Relaxed surfaces of HfY3N4 (C2/m)

Miller indices refer to the conventional cell with roughly a = 11.2 Å, b = 3.4 Å, c = 5.9 Å, beta = 100.0°. A slab's termination, or an adsorbate's site, needn't be the most stable one. Unless it was free, the lattice is the bulk crystal's, which may come from another functional.

A (31-1) slab (5 Hf, 20 N and 15 Y atoms), relaxed in r2SCAN:
40
Lattice="6.7725 0 0 -3.38 6.7575 0 0 0 25.0628" pbc="T T F"
Y 5.091 1.647 7.767
Y 1.698 1.735 7.793
N 0.121 3.474 7.783
N 3.289 3.471 7.788
Y -1.686 5.079 7.759
N 0.119 6.68 7.758
N 3.321 6.698 7.9
Hf 1.709 5.07 7.966
N 1.759 5.122 10.038
N 5.15 1.633 10.075
N -1.772 5.137 10.098
Hf 0.029 0.02 10.159
Y 3.366 0.009 10.164
N 1.618 1.623 10.172
Y -0.016 3.371 10.167
Y 3.393 3.359 10.181
N 0.056 0.054 12.426
N 3.286 0.058 12.534
Hf 1.68 1.682 12.531
Y 5.066 1.682 12.531
N 0.074 3.306 12.529
Y -1.714 5.057 12.534
Y 1.694 5.065 12.529
N 3.304 3.31 12.637
Y 6.739 0.005 14.882
N 1.742 1.742 14.891
Hf 3.331 3.345 14.903
Y -0.006 3.355 14.899
Y -0.004 6.75 14.896
N 4.982 1.731 14.988
N -1.779 5 15.025
N 1.752 4.985 14.965
Hf -1.729 5.052 17.097
N 3.431 3.424 17.163
Y 1.662 1.63 17.27
Y 5.041 1.717 17.295
N -0.139 3.442 17.305
Y 1.666 5.042 17.304
N -0.142 6.647 17.28
N -3.309 6.651 17.275

A (101) slab (5 Hf, 20 N and 15 Y atoms), relaxed in r2SCAN:
40
Lattice="3.3731 0 0 0 13.5801 0 0 0 25.0723" pbc="T T F"
Y 1.687 1.676 7.796
Y 1.687 5.1 7.761
N 0 6.847 7.755
Y 1.687 8.538 7.781
N 0 10.383 7.808
N 0 13.438 7.823
N 0 3.368 7.879
Hf 1.687 11.906 7.984
N 1.687 1.832 10.093
Hf 0 3.405 10.128
N 1.687 4.968 10.074
Y 0 6.791 10.14
N 1.687 11.915 10.05
Y 0 0.055 10.215
N 1.687 8.488 10.185
Y 0 10.168 10.203
N 0 3.424 12.397
Y 1.687 1.705 12.536
Y 1.687 5.112 12.492
N 0 6.938 12.513
Hf 1.687 8.495 12.536
N 0 10.053 12.559
Y 1.687 11.878 12.58
N 0 13.566 12.676
Hf 0 0.005 14.944
Y 0 3.355 14.857
Y 0 6.822 14.869
N 1.687 8.502 14.887
Y 0 10.199 14.933
N 1.687 1.578 14.979
N 1.687 5.075 15.022
N 1.687 12.022 14.999
Hf 1.687 5.084 17.088
N 0 0.042 17.193
N 0 3.553 17.249
Y 1.687 1.734 17.276
N 0 6.607 17.265
Y 1.687 8.452 17.291
N 0 10.143 17.317
Y 1.687 11.89 17.312
